Hexagonal Nb2Cu3Ir from first principles

This crystal was modelled from Nb2Cu3Al (P63/mmc; itself a constructed crystal) by replacing Al by Ir.

How was it computed?
The geometry is from PBEsol (VASP, 500 eV cutoff) under symmetry constraints. Values from the machine-learned potential MACE-MPA-0 follow a separate relaxation.

Computing times, on virtual CPUs of a shared Intel Xeon server
Method | k-points | One run
PBEsol (VASP) | 8×8×4 | 2.8 min on 2 CPUs
r2SCAN (VASP) | 8×8×4 | 10 min on 2 CPUs
OFR2 (VASP) | 8×8×4 | 5.3 min on 2 CPUs
MACE-MPA-0 | n/a | under 1 s on 1 CPU
One run is the wall time to compute the 12-atom cell from scratch, at fixed geometry with those k-points, plus any analysis of its bands, orbitals and charges, which differs between methods.

The density of states is a broadened average over interpolated bands, and can be 20% or more from the value at the Fermi level itself.

What does the calculation predict?
Method | Formation energy (eV/atom) | Volume per atom (Å³) | Bulk modulus (GPa) | Density of states within 0.4 eV of E_F (states/eV per atom)
PBEsol | −0.076 | 13.90 | n/a | 0.90
MACE-MPA-0 | −0.082 | 14.26 | 197 | n/a

It has no band gap in PBEsol.

What is known of its stability?
At 0 K, MACE-MPA-0 finds no imaginary vibration in a supercell of 48 atoms.

Where are the atoms?
The crystal is hexagonal (P63/mmc). Its primitive cell in extended XYZ format, in Å:
12
Lattice="4.7981 0 0 -2.399 4.1553 0 0 0 8.3654" pbc="T T T"
Ir 0 0 0
Ir 0 0 4.183
Cu 2.399 2.744 2.091
Cu 0 1.411 6.274
Cu -1.177 3.45 6.274
Cu 3.576 0.706 2.091
Cu 1.222 0.706 2.091
Cu 1.177 3.45 6.274
Nb 0 2.77 0.417
Nb 2.399 1.385 7.948
Nb 2.399 1.385 4.6
Nb 0 2.77 3.765